Relaxed structures from a DFT study of gaseous BH2Ph; name: phenylborane

They can include metastable forms and fragments. An ion may have rearranged or come apart. Learned potentials proposed many of the starting structures.

The neutral form of BH2Ph (1 B, 6 C and 7 H atoms, singlet), relaxed in ωB97X-D3(BJ):
14
pbc="F F F"
B 0.5 2.159 -0.968
H 1.417 2.813 -0.553
H -0.168 2.59 -1.869
C -0.894 0.004 -0.827
C -1.184 -1.241 -0.273
C -0.4 -1.73 0.775
C 0.671 -0.979 1.268
C 0.956 0.264 0.708
C 0.181 0.783 -0.351
H -1.506 0.391 -1.648
H -2.021 -1.834 -0.654
H -0.626 -2.708 1.213
H 1.281 -1.368 2.089
H 1.793 0.855 1.09

The cation of BH2Ph (1 B, 6 C and 7 H atoms, charge +1, doublet), relaxed in ωB97X-D3(BJ):
14
pbc="F F F"
B -0.959 -2.035 -0.888
H -1.944 -1.973 -1.565
H -0.443 -3.085 -0.637
C 0.654 -0.011 -1.072
C 1.194 1.141 -0.565
C 0.763 1.62 0.707
C -0.222 0.922 1.465
C -0.767 -0.231 0.964
C -0.345 -0.734 -0.321
H 0.975 -0.39 -2.046
H 1.952 1.699 -1.122
H 1.197 2.541 1.109
H -0.532 1.313 2.437
H -1.523 -0.777 1.534

The anion of BH2Ph (1 B, 6 C and 7 H atoms, charge -1, doublet), relaxed in ωB97X-D3(BJ):
14
pbc="F F F"
B 0.97 2.144 -0.636
H 1.922 2.604 -0.031
H 0.515 2.785 -1.568
C -0.759 0.227 -0.925
C -1.31 -0.992 -0.562
C -0.786 -1.739 0.516
C 0.318 -1.201 1.214
C 0.87 0.019 0.852
C 0.367 0.813 -0.241
H -1.191 0.78 -1.768
H -2.169 -1.384 -1.124
H -1.222 -2.702 0.802
H 0.748 -1.759 2.055
H 1.726 0.406 1.417

The neutral form of BHPh (1 B, 6 C and 6 H atoms, doublet), relaxed in ωB97X-D3(BJ):
13
pbc="F F F"
B 2.424 0.685 0.775
H 3.082 0.11 1.597
C 0.35 1.096 -0.691
C -0.931 0.758 -1.122
C -1.574 -0.357 -0.575
C -0.941 -1.133 0.399
C 0.341 -0.792 0.826
C 1.013 0.33 0.291
H 0.859 1.966 -1.114
H -1.434 1.36 -1.884
H -2.581 -0.623 -0.912
H -1.45 -2.003 0.823
H 0.84 -1.398 1.587

The cation of BHPh (1 B, 6 C and 6 H atoms, charge +1, singlet), relaxed in ωB97X-D3(BJ):
13
pbc="F F F"
B 2.305 0.613 0.758
H 3.39 0.901 1.115
C 0.329 1.047 -0.678
C -0.945 0.697 -1.088
C -1.576 -0.42 -0.519
C -0.95 -1.201 0.465
C 0.323 -0.873 0.893
C 0.981 0.261 0.323
H 0.829 1.915 -1.116
H -1.457 1.287 -1.851
H -2.583 -0.688 -0.851
H -1.466 -2.065 0.889
H 0.819 -1.476 1.659

The anion of BHPh (1 B, 6 C and 6 H atoms, charge -1, triplet), relaxed in ωB97X-D3(BJ):
13
pbc="F F F"
B 2.453 0.672 0.773
H 3.118 0.089 1.603
C 0.347 1.095 -0.695
C -0.933 0.763 -1.113
C -1.612 -0.354 -0.578
C -0.944 -1.125 0.397
C 0.335 -0.795 0.819
C 1.064 0.337 0.299
H 0.844 1.968 -1.131
H -1.427 1.38 -1.875
H -2.623 -0.613 -0.91
H -1.445 -2 0.83
H 0.822 -1.416 1.58
